Relaxed structures from a DFT study of interstitial Mo in ScAl7N8 (Cm)

They can include metastable forms and reference structures, such as a clean host or a free molecule. Learned potentials proposed many of the starting structures, and made any amorphous part.

A periodic cell (Al28MoN32Sc4, charge +4), relaxed in r2SCAN:
65
Lattice="-5.0116 6.3218 5.4805 5.0116 6.3218 -5.4805 -5.0257 6.3218 -5.484" pbc="T T T"
Al -0.118 11.199 -8.077
N -0.562 9.482 -7.463
Al -2.494 9.482 -7.302
Al -2.466 12.692 -7.279
N -0.555 12.733 -7.238
N -2.962 6.339 -5.48
N 2.015 6.344 -5.471
N -3.021 9.482 -5.476
Sc -0.003 9.482 -5.458
N 2.06 9.482 -5.476
N -2.961 12.625 -5.48
Al 0.091 6.344 -5.44
Al -4.977 9.482 -5.447
N -2.733 15.805 -5.386
Al -2.47 7.908 -4.569
Al -2.471 11.055 -4.569
N -0.591 7.793 -4.511
Al 2.561 7.937 -4.529
N -5.604 7.982 -4.507
N -5.604 10.982 -4.507
N -0.592 11.171 -4.512
Al -2.231 13.958 -4.49
N -5.623 14.364 -4.43
N -5.622 17.243 -4.43
Mo -4.04 15.804 -4.136
N -3.136 4.685 -2.791
Al -5.001 7.928 -2.759
N -3.114 7.876 -2.771
Al 0.01 7.88 -2.753
Al -5.002 11.037 -2.759
N -3.116 11.089 -2.771
Al 0.009 11.085 -2.753
N -3.136 14.278 -2.79
Al 0.084 4.75 -2.67
N 1.988 4.77 -2.673
N 1.921 7.903 -2.709
Al -5.133 14.087 -2.596
Al -2.565 9.483 -2.022
N -0.642 6.31 -1.938
Al -7.481 9.482 -1.918
N -5.613 9.482 -1.943
N -0.65 9.482 -1.941
N -0.644 12.655 -1.939
Al -2.389 3.16 -1.764
N -0.504 3.16 -1.814
Al -2.51 6.351 -1.835
Al -7.479 12.593 -1.799
N -5.567 12.552 -1.757
Al -2.512 12.614 -1.835
Al -0.916 9.482 -0.146
Al -4.92 6.298 0.041
N -2.996 6.298 0.008
Sc -0.008 6.332 0.004
Sc -4.98 9.482 -0.022
N -2.821 9.482 -0.034
Sc -0.009 12.632 0.003
Al -2.452 4.705 0.951
N -5.436 7.798 1.019
Al -2.571 7.837 1.007
Al -2.57 11.127 1.007
N -5.437 11.167 1.02
Al -7.244 11.327 0.99
N -3.091 4.739 2.771
Al -4.927 7.891 2.81
N -3.023 7.873 2.808

A periodic cell (Al28MoN32Sc4, charge +4, atomic moments summing to 1.7 μB), relaxed in r2SCAN:
65
Lattice="-5.0116 6.3218 5.4805 5.0116 6.3218 -5.4805 -5.0257 6.3218 -5.484" pbc="T T T"
Al -0.156 11.221 -8.073
N -0.557 9.482 -7.481
Al -2.507 9.482 -7.305
Al -2.48 12.703 -7.278
N -0.565 12.746 -7.237
N -2.958 6.322 -5.479
N 2.016 6.35 -5.479
N -3.001 9.482 -5.472
Sc 0.002 9.482 -5.46
N 2.063 9.482 -5.467
N -2.958 12.643 -5.479
Sc -5.026 12.663 -5.482
Sc -5.027 18.945 -5.481
Al 0.089 6.337 -5.436
Al -4.957 9.482 -5.438
N -2.752 15.804 -5.36
Al -2.462 7.888 -4.569
Al -2.463 11.076 -4.57
Al -2.25 14.053 -4.562
N -0.584 7.796 -4.518
Al 2.565 7.937 -4.521
N -5.597 7.98 -4.51
N -5.597 10.984 -4.51
N -0.584 11.168 -4.519
N -5.631 14.379 -4.451
N -5.63 17.228 -4.451
Mo -4.101 15.803 -3.939
N -3.118 4.685 -2.784
Al -5.001 7.934 -2.759
N -3.113 7.873 -2.775
Al 0.017 7.879 -2.759
Al -5.001 11.03 -2.759
N -3.113 11.091 -2.775
Al 0.017 11.085 -2.76
N -3.118 14.279 -2.784
Al 0.084 4.755 -2.677
N 1.996 4.772 -2.679
N 1.923 7.911 -2.708
Al -5.169 14.065 -2.592
Al -2.564 9.482 -2.033
N -0.644 9.482 -1.953
N -0.629 6.314 -1.936
Al -7.494 9.482 -1.86
N -5.615 9.482 -1.945
N -0.629 12.65 -1.935
N -0.483 3.16 -1.807
Al -2.498 6.347 -1.846
N -5.576 12.54 -1.756
Al -7.491 12.583 -1.797
Al -2.498 12.617 -1.846
Al -2.353 3.16 -1.728
Al -0.929 9.482 -0.172
Al -4.923 6.305 0.044
N -2.996 6.292 0.001
Sc -4.982 9.482 -0.027
N -2.825 9.482 -0.039
Al -7.262 11.233 0.918
Al -2.447 4.705 0.96
N -5.435 7.801 1.018
Al -2.579 7.833 0.993
Al -2.579 11.131 0.993
N -5.435 11.163 1.018
N -3.089 4.731 2.773
Al -4.928 7.887 2.803
N -3.015 7.87 2.802

A periodic cell (Al28MoN32Sc4, charge +2, atomic moments summing to 1.7 μB), relaxed in r2SCAN:
65
Lattice="-5.0116 6.3218 5.4805 5.0116 6.3218 -5.4805 -5.0257 6.3218 -5.484" pbc="T T T"
Al -0.109 11.238 -8.118
N -0.567 9.482 -7.506
Al -2.508 9.482 -7.324
Al -2.487 12.698 -7.281
N -0.577 12.743 -7.24
N -2.945 6.318 -5.474
N 1.978 6.361 -5.485
Al -4.986 9.482 -5.46
N -3.021 9.482 -5.483
Sc -0.009 9.482 -5.494
N 2.051 9.482 -5.485
N -2.944 12.646 -5.474
Sc -5.021 12.675 -5.473
Sc -5.021 18.932 -5.473
Al 0.063 6.348 -5.437
N -2.579 15.803 -5.404
Al -2.472 7.891 -4.566
Al -2.473 11.073 -4.566
Al -2.273 14.099 -4.552
N -0.594 7.817 -4.513
Al 2.55 7.936 -4.536
N -5.608 7.983 -4.519
N -5.609 10.981 -4.519
N -0.594 11.146 -4.514
N -5.737 14.278 -4.434
N -5.737 17.329 -4.434
Mo -4.181 15.804 -3.974
N -3.102 4.749 -2.762
Al -5.004 7.931 -2.767
N -3.118 7.881 -2.772
Al -5.004 11.032 -2.767
N -3.118 11.083 -2.772
Al 0.007 11.066 -2.75
N -3.101 14.215 -2.761
Al 0.054 4.766 -2.666
N 1.952 4.774 -2.663
Al 0.007 7.897 -2.75
N 1.917 7.914 -2.717
Al -5.122 14.048 -2.637
N -5.598 9.482 -1.975
Al -2.585 9.482 -1.986
N -0.633 6.338 -1.924
N -0.669 9.482 -1.928
N -0.633 12.626 -1.924
Al -2.424 3.16 -1.794
N -0.527 3.16 -1.819
Al -2.506 6.339 -1.848
Al -7.491 9.482 -1.835
N -5.588 12.543 -1.76
Al -7.498 12.588 -1.8
Al -2.505 12.625 -1.848
Al -0.89 9.482 -0.106
Al -4.949 6.293 0.043
N -3.034 6.281 -0.004
Sc -5.089 9.482 -0.009
N -2.861 9.482 -0.032
Al -2.461 4.706 0.944
Al -7.285 11.187 0.928
N -5.436 7.768 1.035
Al -2.616 7.828 0.995
Al -2.616 11.136 0.995
N -5.436 11.196 1.035
N -3.095 4.728 2.763
Al -4.957 7.875 2.814
N -3.059 7.868 2.818

A periodic cell (Al28MoN32Sc4), relaxed in r2SCAN:
65
Lattice="-5.0116 6.3218 5.4805 5.0116 6.3218 -5.4805 -5.0257 6.3218 -5.484" pbc="T T T"
Al 0.001 11.053 -8.178
N -0.638 9.496 -7.418
Al -2.609 15.6 -7.428
Al -2.508 9.517 -7.326
Al -2.428 12.608 -7.303
N -0.522 12.63 -7.293
Sc 0.008 9.45 -5.487
N -3.012 9.475 -5.467
N -2.932 12.633 -5.485
Al -4.985 15.817 -5.478
N -3.037 15.792 -5.462
Al -4.965 9.463 -5.432
N 2.083 9.463 -5.447
Sc -4.998 12.635 -5.445
Al 2.577 7.878 -4.56
Al -2.436 11.071 -4.551
Al -2.438 14.212 -4.55
N -0.567 7.77 -4.507
Al -2.434 7.882 -4.541
N -5.581 7.958 -4.502
N -5.57 10.947 -4.478
N -0.554 11.136 -4.507
N -5.563 14.342 -4.514
N -5.545 17.308 -4.483
Al 0.006 7.824 -2.752
N 1.895 7.762 -2.789
Al 0.065 11.084 -2.755
Al -4.952 14.295 -2.761
Al 0.043 4.744 -2.699
N 1.956 4.756 -2.733
Al -4.963 7.877 -2.74
N -3.044 7.902 -2.724
Al -4.929 11.012 -2.713
N -3.034 11.042 -2.743
N -3.042 14.256 -2.727
N -3.123 4.724 -2.58
N -5.69 9.349 -1.976
N -0.599 12.644 -1.963
Al -7.529 12.869 -1.964
N -0.621 6.302 -1.891
Al -2.379 9.484 -1.856
N -0.456 9.471 -1.863
Al -2.486 12.641 -1.864
N -5.572 12.794 -1.921
Al -2.416 3.144 -1.773
N -0.516 3.158 -1.781
Al -2.492 6.333 -1.788
Mo -6.566 11.068 -0.913
Al -4.971 6.321 0.034
N -3.007 6.336 0.046
Sc -4.871 9.458 -0.007
N -2.803 9.505 -0.038
Sc -10.001 12.639 -0.033
Al -4.916 12.6 0.017
N -2.989 12.624 -0.009
N -7.944 12.655 -0.016
Al -2.42 4.72 0.948
Al -2.408 7.946 0.912
Al -2.408 11.055 0.941
N -5.598 7.797 0.974
N -5.647 11.112 1.099
Al -7.565 11.055 1.173
N -3.037 4.771 2.744
Al -5.028 7.919 2.721
N -3.133 8.019 2.672

A periodic cell (Al28MoN32Sc4, charge +6), relaxed in r2SCAN:
65
Lattice="-5.0116 6.3218 5.4805 5.0116 6.3218 -5.4805 -5.0257 6.3218 -5.484" pbc="T T T"
Al 0.223 11.139 -8.153
N -0.723 9.468 -7.597
Al -2.436 12.637 -7.363
N -0.534 12.613 -7.379
Al -2.797 9.469 -7.157
Al -4.543 15.791 -5.731
Al -0.082 6.47 -5.557
Al -0.083 12.467 -5.558
N 1.886 6.404 -5.546
Sc -0.032 9.469 -5.531
N 2.041 9.469 -5.52
Sc -4.993 12.632 -5.492
N -2.896 12.619 -5.506
N -2.692 15.792 -5.513
Al -5.041 9.469 -5.394
N -3.098 9.469 -5.381
Al 2.54 7.908 -4.583
N -5.61 7.937 -4.528
Al -2.486 7.897 -4.498
N -0.622 7.864 -4.504
N -5.61 11.001 -4.528
Al -2.486 11.04 -4.498
N -0.622 11.073 -4.505
Al -2.34 14.112 -4.543
N -5.398 14.45 -4.522
N -5.402 17.13 -4.522
N -2.952 4.718 -2.76
N 1.953 4.68 -2.764
Al -4.943 7.895 -2.787
Al 0.055 7.872 -2.775
N 1.95 7.859 -2.771
Al -4.944 11.042 -2.787
Al 0.056 11.066 -2.776
N -2.95 14.22 -2.76
N -3.052 7.911 -2.683
N -3.052 11.027 -2.683
Al -4.786 14.119 -2.671
Al -0.032 4.748 -2.641
N -5.588 9.469 -2.062
Al -7.44 9.468 -2.047
N -0.588 6.329 -1.918
Al -7.447 12.622 -1.883
N -5.545 12.647 -1.898
N -0.588 12.609 -1.919
Al -2.38 3.147 -1.809
N -0.473 3.147 -1.795
Al -2.462 6.341 -1.831
Al -2.386 9.469 -1.829
N -0.458 9.47 -1.821
Al -2.461 12.596 -1.831
N -3.127 6.212 -0.066
Sc -5.326 9.469 -0.124
Sc -10.005 12.628 -0.012
N -7.908 12.641 -0.026
N -2.978 9.469 0.156
Al -2.47 4.709 0.897
Al -3.389 7.712 0.89
Al -7.351 11.15 0.938
Al -3.386 11.226 0.891
N -5.362 7.723 0.963
N -5.361 11.214 0.964
Mo -1.451 9.467 1.535
N -3.062 4.757 2.709
N -3.058 7.936 2.715
Al -5.045 7.868 2.839

A periodic cell (Al28MoN32Sc4, charge +1, atomic moments summing to 0.9 μB), relaxed in r2SCAN:
65
Lattice="-5.0116 6.3218 5.4805 5.0116 6.3218 -5.4805 -5.0257 6.3218 -5.484" pbc="T T T"
Al -0.096 11.223 -8.129
N -0.578 9.482 -7.494
Al -2.51 9.482 -7.325
Al -2.483 12.691 -7.289
N -0.575 12.738 -7.252
N -2.922 6.324 -5.481
N 1.96 6.36 -5.483
Al -4.984 9.482 -5.458
N -3.021 9.482 -5.48
Sc 0.004 9.482 -5.504
N 2.064 9.482 -5.477
N -2.922 12.64 -5.481
Sc -5 12.711 -5.463
Sc -5 18.896 -5.463
Al 0.047 6.35 -5.438
Al -2.465 7.89 -4.564
Al -2.465 11.074 -4.564
Al -2.307 14.129 -4.561
N -0.59 7.829 -4.508
Al 2.556 7.925 -4.542
N -5.601 7.969 -4.534
N -5.601 10.995 -4.534
N -0.59 11.135 -4.508
N -5.775 14.272 -4.435
N -5.775 17.336 -4.435
Mo -4.157 15.804 -3.926
Al -4.997 7.924 -2.78
N -3.113 7.878 -2.774
Al -4.997 11.039 -2.78
N -3.113 11.086 -2.774
N -3.079 4.759 -2.732
Al 0.039 4.776 -2.662
N 1.932 4.771 -2.659
Al 0.008 7.9 -2.743
N 1.92 7.914 -2.725
Al 0.008 11.064 -2.743
N -3.079 14.204 -2.732
Al -5.107 14.062 -2.649
N -5.576 9.482 -2.008
Al -2.599 9.482 -1.976
N -0.63 6.351 -1.906
N -0.676 9.482 -1.924
N -0.63 12.613 -1.907
Al -2.419 3.16 -1.793
N -0.524 3.16 -1.814
Al -2.504 6.335 -1.843
Al -7.469 9.482 -1.846
N -5.587 12.547 -1.771
Al -7.495 12.594 -1.808
Al -2.504 12.629 -1.843
Al -0.889 9.482 -0.091
Al -4.965 6.292 0.043
N -3.052 6.282 -0.003
N -7.496 9.482 0.03
Sc -5.154 9.482 -0.011
N -2.88 9.482 -0.036
Al -2.455 4.717 0.938
Al -7.318 11.157 0.92
N -5.448 7.757 1.044
Al -2.632 7.832 0.993
Al -2.632 11.131 0.993
N -5.448 11.206 1.044
N -3.091 4.728 2.756
Al -4.973 7.866 2.819
N -3.079 7.871 2.821

A periodic cell (Al28MoN32Sc4, charge +3, atomic moments summing to 0.9 μB), relaxed in r2SCAN:
65
Lattice="-5.0116 6.3218 5.4805 5.0116 6.3218 -5.4805 -5.0257 6.3218 -5.484" pbc="T T T"
Al -0.108 11.223 -8.103
N -0.547 9.482 -7.489
Al -2.492 9.482 -7.318
Al -2.472 12.695 -7.28
N -0.561 12.737 -7.241
N -2.945 6.323 -5.476
N 2.006 6.356 -5.481
N -3.004 9.482 -5.48
Sc 0.003 9.482 -5.475
N 2.064 9.482 -5.477
N -2.945 12.641 -5.477
Sc -5.019 12.664 -5.479
Sc -5.018 18.943 -5.479
Al 0.084 6.347 -5.439
Al -4.967 9.482 -5.45
N -2.673 15.804 -5.365
Al -2.461 7.894 -4.567
Al -2.461 11.071 -4.567
N -0.582 7.806 -4.511
Al 2.564 7.939 -4.527
N -5.597 7.983 -4.511
N -5.597 10.981 -4.511
N -0.582 11.158 -4.512
Al -2.252 14.059 -4.546
N -5.681 14.326 -4.444
N -5.681 17.281 -4.444
Mo -4.137 15.804 -4
N -3.104 4.719 -2.776
Al -4.999 7.932 -2.759
N -3.111 7.877 -2.773
Al -4.999 11.032 -2.758
N -3.111 11.087 -2.773
Al 0.018 11.075 -2.751
N -3.104 14.246 -2.776
Al 0.075 4.759 -2.672
N 1.978 4.771 -2.67
Al 0.019 7.889 -2.75
N 1.928 7.912 -2.707
Al -5.119 14.063 -2.623
Al -2.571 9.482 -2.01
N -0.626 6.325 -1.93
N -5.605 9.482 -1.95
N -0.654 9.482 -1.937
N -0.627 12.639 -1.93
Al -2.387 3.16 -1.769
N -0.5 3.16 -1.813
Al -2.498 6.339 -1.849
Al -7.486 9.482 -1.847
N -5.572 12.549 -1.76
Al -7.484 12.59 -1.799
Al -2.498 12.625 -1.849
Al -0.912 9.482 -0.136
Al -4.928 6.295 0.041
N -3.006 6.286 0
Sc -5.021 9.482 -0.011
N -2.84 9.482 -0.036
Al -7.263 11.226 0.934
Al -2.448 4.704 0.954
N -5.43 7.782 1.024
Al -2.587 7.828 0.997
Al -2.587 11.136 0.997
N -5.43 11.182 1.025
N -3.084 4.73 2.773
Al -4.937 7.882 2.808
N -3.033 7.87 2.81

A periodic cell (Al28MoN32Sc4, charge +3, atomic moments summing to 2.6 μB), relaxed in r2SCAN:
65
Lattice="-5.0116 6.3218 5.4805 5.0116 6.3218 -5.4805 -5.0257 6.3218 -5.484" pbc="T T T"
Al -0.139 11.235 -8.086
N -0.559 9.482 -7.495
Al -2.504 9.482 -7.312
Al -2.48 12.705 -7.277
N -0.567 12.751 -7.237
N -2.94 6.311 -5.472
N 2.006 6.358 -5.484
N -3.001 9.482 -5.475
Sc 0.007 9.482 -5.476
N 2.068 9.482 -5.473
Sc -5.012 12.67 -5.48
N -2.94 12.653 -5.473
Sc -5.012 18.938 -5.48
Al 0.086 6.344 -5.435
Al -4.959 9.482 -5.444
N -2.633 15.804 -5.396
Al -2.459 7.884 -4.568
Al -2.459 11.08 -4.568
Al -2.248 14.099 -4.565
N -0.581 7.808 -4.517
Al 2.566 7.936 -4.525
N -5.594 7.978 -4.516
N -5.594 10.986 -4.516
N -0.581 11.156 -4.517
N -5.68 14.334 -4.452
N -5.681 17.274 -4.452
Mo -4.159 15.804 -3.923
N -3.105 4.71 -2.771
Al -4.996 7.934 -2.765
N -3.108 7.871 -2.775
Al 0.019 7.889 -2.755
Al -4.996 11.029 -2.765
N -3.108 11.093 -2.775
Al 0.019 11.075 -2.756
N -3.104 14.254 -2.771
Al 0.08 4.764 -2.671
N 1.985 4.775 -2.668
N 1.926 7.912 -2.715
Al -5.15 14.051 -2.605
N -5.598 9.482 -1.967
Al -2.578 9.482 -2.016
N -0.622 6.327 -1.93
N -0.653 9.482 -1.938
N -0.622 12.637 -1.93
N -0.488 3.16 -1.811
Al -2.493 6.337 -1.849
Al -7.492 9.482 -1.837
N -5.579 12.535 -1.756
Al -7.491 12.58 -1.796
Al -2.493 12.628 -1.849
Al -2.365 3.16 -1.749
Al -0.932 9.482 -0.145
Al -4.926 6.298 0.045
N -3.006 6.284 -0.003
Sc -5.049 9.482 -0.019
N -2.85 9.482 -0.041
Al -7.26 11.187 0.916
Al -2.445 4.706 0.955
N -5.418 7.779 1.03
Al -2.599 7.831 0.993
Al -2.599 11.133 0.993
N -5.418 11.185 1.03
N -3.086 4.73 2.765
Al -4.931 7.878 2.809
N -3.026 7.867 2.812

A periodic cell (Al28MoN32Sc4, charge +5, atomic moments summing to 0.8 μB), relaxed in r2SCAN:
65
Lattice="-5.0116 6.3218 5.4805 5.0116 6.3218 -5.4805 -5.0257 6.3218 -5.484" pbc="T T T"
Al 0.207 11.127 -8.19
N -0.712 9.469 -7.576
Al -2.433 12.639 -7.364
N -0.531 12.61 -7.38
Al -2.744 9.469 -7.174
Al -4.57 15.791 -5.677
Al -0.091 6.467 -5.558
Al -0.091 12.47 -5.558
N 1.878 6.414 -5.549
Sc -0.016 9.468 -5.532
N 2.056 9.469 -5.515
N -2.883 12.616 -5.505
Sc -4.988 12.653 -5.485
N -2.68 15.791 -5.521
Al -5.032 9.469 -5.406
N -3.094 9.469 -5.397
Al 2.547 7.907 -4.58
N -5.605 7.937 -4.531
Al -2.483 7.903 -4.503
N -0.619 7.867 -4.503
N -5.604 11.001 -4.531
Al -2.484 11.035 -4.503
N -0.619 11.07 -4.504
Al -2.352 14.122 -4.543
N -5.335 14.447 -4.528
N -5.336 17.135 -4.529
N -2.951 4.72 -2.754
N 1.942 4.701 -2.758
Al -4.944 7.891 -2.788
Al 0.052 7.881 -2.768
N 1.95 7.863 -2.769
Al -4.944 11.046 -2.788
Al 0.052 11.057 -2.769
N -2.95 14.218 -2.754
N -3.051 7.909 -2.686
N -3.051 11.028 -2.685
Al -4.803 14.132 -2.709
Al -0.032 4.752 -2.636
N -5.587 9.469 -2.071
Al -7.443 9.469 -2.029
N -0.591 6.335 -1.916
Al -7.444 12.621 -1.883
N -5.543 12.65 -1.9
N -0.591 12.603 -1.917
Al -2.384 3.147 -1.813
N -0.482 3.147 -1.799
Al -2.464 6.337 -1.83
Al -2.387 9.468 -1.82
N -0.46 9.469 -1.813
Al -2.464 12.601 -1.83
N -3.134 6.202 -0.068
Sc -5.347 9.47 -0.128
Sc -10 12.608 -0.005
N -7.894 12.644 -0.025
N -3.025 9.469 0.147
Al -2.464 4.709 0.901
Al -3.396 7.697 0.894
Al -7.364 11.138 0.938
Al -3.395 11.241 0.894
N -5.37 7.724 0.968
N -5.37 11.214 0.968
Mo -1.51 9.468 1.525
N -3.061 4.753 2.711
N -3.069 7.915 2.723
Al -5.044 7.865 2.844

A periodic cell (Al28MoN32Sc4, charge +5, atomic moments summing to 0.8 μB), relaxed in r2SCAN:
65
Lattice="-5.0116 6.3218 5.4805 5.0116 6.3218 -5.4805 -5.0257 6.3218 -5.484" pbc="T T T"
Al -0.432 11.003 -8.135
Al -2.483 15.748 -7.454
N -0.644 9.376 -7.388
Al -2.512 9.361 -7.29
N -0.55 12.636 -7.297
Al -2.459 12.669 -7.282
N -2.746 15.627 -5.563
Sc -0.038 9.401 -5.458
N 2.031 9.449 -5.502
Al -5.042 9.481 -5.463
N -3.108 9.479 -5.503
N -3.016 12.602 -5.509
Al -0.018 12.559 -5.437
N -2.939 6.179 -5.335
Al 2.572 7.931 -4.556
Al -2.669 7.982 -4.579
Al -2.515 11.043 -4.583
N -0.717 7.632 -4.513
N -5.595 7.987 -4.508
N -5.653 10.977 -4.549
N -0.638 11.069 -4.523
Al -2.408 14.053 -4.527
N -5.752 14.216 -4.49
N -5.374 17.173 -4.52
Al -1.43 5.983 -3.895
N -3.121 7.834 -2.759
N 1.896 7.839 -2.774
Al -5.022 7.874 -2.758
Al -5.017 11.025 -2.805
N -3.131 11.031 -2.788
Al -0.001 11.014 -2.764
Al -5.008 14.19 -2.794
N -3.097 14.22 -2.785
N -2.997 4.701 -2.75
N 2.108 4.701 -2.674
Al 0.016 7.893 -2.732
Al 0.211 4.606 -2.599
N -0.759 6.212 -2.1
N -5.622 9.449 -1.996
Al -2.57 9.465 -1.957
Al -2.496 12.6 -1.957
N -0.641 12.578 -2.005
N -0.648 9.423 -1.886
N -5.55 12.601 -1.862
Al -2.416 3.059 -1.809
N -0.517 3.091 -1.829
Al -7.45 12.545 -1.826
Al -2.688 6.331 -1.708
Al -4.777 12.701 -0.191
Sc -0.071 6.31 -0.059
Sc -0.218 12.649 -0.067
N -2.887 12.678 -0.073
Sc -5.146 9.427 -0.039
N -2.868 9.447 -0.013
Al -0.861 9.376 -0.037
N -3.115 6.254 0.057
Al -2.501 4.683 0.942
Mo -8.393 10.677 0.909
Al -3.001 11.088 0.927
N -5.552 7.744 0.985
Al -2.607 7.779 1.034
N -5.064 11.217 1.004
Al -4.983 7.817 2.75
N -3.104 4.693 2.764
N -3.104 7.798 2.841

A periodic cell (Al28MoN32Sc4, charge +4), relaxed in r2SCAN:
65
Lattice="-5.0116 6.3218 5.4805 5.0116 6.3218 -5.4805 -5.0257 6.3218 -5.484" pbc="T T T"
Sc -0.024 12.628 -10.923
Al 0.053 11.064 -8.232
N -0.711 9.415 -7.501
N -0.565 12.62 -7.396
Al -2.455 12.663 -7.363
Al -2.701 9.523 -7.143
Al -4.683 15.928 -5.677
Al -0.14 12.505 -5.572
N -2.964 6.34 -5.493
Al 0.002 6.384 -5.456
N 1.947 6.41 -5.519
Sc -0.023 9.487 -5.499
N 2.05 9.492 -5.511
Sc -4.985 12.632 -5.522
N -2.883 12.644 -5.502
N -2.815 15.842 -5.52
Al -5.035 9.499 -5.414
N -3.099 9.498 -5.373
Al 2.542 7.953 -4.56
Al -2.392 14.199 -4.565
N -0.61 7.85 -4.505
Al -2.487 7.901 -4.507
N -5.618 7.984 -4.517
N -5.619 11.026 -4.517
Al -2.495 11.068 -4.488
N -0.637 11.109 -4.493
N -5.12 14.418 -4.475
N -5.71 17.165 -4.537
N -3.08 4.717 -2.77
N 1.956 4.723 -2.754
Al -4.968 7.915 -2.767
Al 0.029 7.892 -2.76
N 1.93 7.896 -2.756
Al -4.964 11.058 -2.767
Al 0.051 11.09 -2.771
Al 0.03 4.78 -2.726
N -3.071 7.914 -2.698
N -3.065 11.057 -2.683
N -2.896 14.239 -2.724
Al -4.722 14.133 -2.537
Al -7.466 9.495 -1.97
N -5.613 9.489 -2.033
Al -2.518 6.314 -1.857
N -0.622 6.333 -1.929
N -0.565 12.631 -1.906
Al -2.388 3.207 -1.816
N -0.482 3.2 -1.804
Al -2.421 9.473 -1.822
N -0.493 9.492 -1.836
Al -7.443 12.638 -1.833
N -5.524 12.637 -1.825
Al -2.431 12.616 -1.834
N -3.179 6.2 -0.079
Sc -5.204 9.59 -0.089
N -3.03 9.463 0.068
Al -3.433 7.732 0.841
Al -2.482 4.736 0.909
Al -7.416 11.148 0.947
Al -2.67 11.209 0.867
N -5.4 7.785 0.952
N -5.547 11.227 1
Mo -1.511 9.002 1.557
N -3.064 4.783 2.722
N -3.075 7.949 2.737
Al -5.07 7.909 2.838

A periodic cell (Al28MoN32Sc4, charge +4), relaxed in r2SCAN:
65
Lattice="-5.0116 6.3218 5.4805 5.0116 6.3218 -5.4805 -5.0257 6.3218 -5.484" pbc="T T T"
Al -0.434 11.001 -8.134
N -0.658 9.369 -7.38
Al -2.485 15.748 -7.449
Al -2.522 9.366 -7.285
N -0.561 12.641 -7.282
Al -2.464 12.672 -7.277
N -2.713 15.621 -5.564
Sc -0.036 9.397 -5.457
N 2.035 9.442 -5.484
N -3.111 9.493 -5.497
N -3.029 12.606 -5.504
N -2.925 6.239 -5.353
Al -0.009 12.561 -5.435
Al 2.586 7.909 -4.562
Al -2.661 7.988 -4.578
N -5.648 10.98 -4.553
Al -2.516 11.051 -4.577
N -0.714 7.633 -4.522
N -5.59 7.976 -4.511
N -0.636 11.071 -4.52
Al -2.401 14.054 -4.527
N -5.745 14.216 -4.495
N -5.524 17.236 -4.513
Al -1.48 5.929 -3.995
N -3.13 7.844 -2.754
N 1.89 7.835 -2.774
Al -5.026 7.874 -2.76
Al 0 7.871 -2.754
Al -5.012 11.029 -2.806
N -3.124 11.035 -2.78
Al 0 11.012 -2.756
Al -5.012 14.191 -2.794
N -3.096 14.224 -2.785
N -3.098 4.676 -2.671
N 2.101 4.707 -2.664
Al 0.207 4.613 -2.634
N -0.788 6.193 -2.139
N -5.621 9.455 -2.002
N -0.631 12.573 -1.992
N -0.641 9.412 -1.884
Al -2.567 9.461 -1.947
N -5.548 12.601 -1.868
Al -2.478 12.605 -1.939
Al -2.429 3.063 -1.795
N -0.522 3.098 -1.837
Al -7.452 12.553 -1.806
Al -2.693 6.322 -1.728
Al -4.765 12.698 -0.195
Sc -0.087 6.31 -0.084
Sc -0.079 12.627 -0.056
N -2.908 12.694 -0.086
Al -0.019 3.152 0.019
Sc -5.149 9.439 -0.037
N -2.87 9.437 -0.02
Al -0.851 9.396 -0.023
N -3.104 6.256 0.054
Al -2.498 4.682 0.945
Al -2.873 11.099 0.918
N -5.543 7.742 0.99
Al -2.605 7.787 1.028
Mo -8.397 10.616 0.97
N -5.036 11.221 0.986
N -3.101 4.696 2.764
Al -4.984 7.811 2.756
N -3.104 7.805 2.834

A periodic cell (Al28MoN32Sc4, charge +6), relaxed in r2SCAN:
65
Lattice="-5.0116 6.3218 5.4805 5.0116 6.3218 -5.4805 -5.0257 6.3218 -5.484" pbc="T T T"
Al -0.736 10.991 -8.147
N -0.668 9.362 -7.389
Al -2.529 9.294 -7.265
N -0.562 12.624 -7.314
Al -2.467 12.731 -7.259
Sc -0.048 9.404 -5.472
Al -5.036 9.472 -5.456
N -3.108 9.468 -5.493
N 2.025 9.459 -5.532
N -3.014 12.617 -5.5
Al -0.023 12.554 -5.455
N -2.761 15.701 -5.514
Al -2.675 7.964 -4.574
Al -2.511 11.043 -4.586
N -0.726 7.608 -4.511
N -5.593 7.985 -4.506
Al 2.56 7.985 -4.536
N -5.659 10.961 -4.544
N -0.638 11.068 -4.532
Al -2.418 14.078 -4.521
N -5.756 14.216 -4.482
N -5.292 17.132 -4.497
Al -1.348 5.964 -3.818
N -2.798 4.717 -2.853
N -3.109 7.817 -2.76
Al -5.015 7.857 -2.755
N 1.893 7.872 -2.767
Al -5.022 11.008 -2.803
N -3.139 11.023 -2.797
Al 0.002 11.019 -2.775
Al -5.01 14.196 -2.79
N -3.101 14.228 -2.782
N 2.199 4.7 -2.68
Al 0.02 7.914 -2.715
Al 0.272 4.603 -2.555
N -0.689 6.223 -2.061
Al -7.488 9.449 -1.956
N -5.619 9.433 -1.984
Al -2.569 9.464 -1.961
Al -2.516 12.6 -2.009
N -0.649 12.58 -2.017
N -0.647 9.438 -1.883
Al -7.452 12.535 -1.863
N -5.544 12.592 -1.855
Al -2.382 3.056 -1.826
N -0.479 3.086 -1.826
Al -2.658 6.33 -1.705
Al -4.766 12.707 -0.191
Sc -0.506 12.625 -0.06
N -2.838 12.674 -0.066
N -3.117 6.247 0.044
Sc -0.065 6.306 -0.023
Sc -5.147 9.424 -0.032
N -2.857 9.445 -0.015
Al -0.85 9.355 -0.045
N -7.978 12.468 0.107
Al -2.505 4.681 0.93
Mo -8.399 10.804 0.889
Al -3.057 11.067 0.917
N -5.561 7.746 0.973
Al -2.607 7.771 1.023
N -4.999 11.221 1.031
Al -4.981 7.808 2.742
N -3.104 4.688 2.752
N -3.111 7.776 2.822
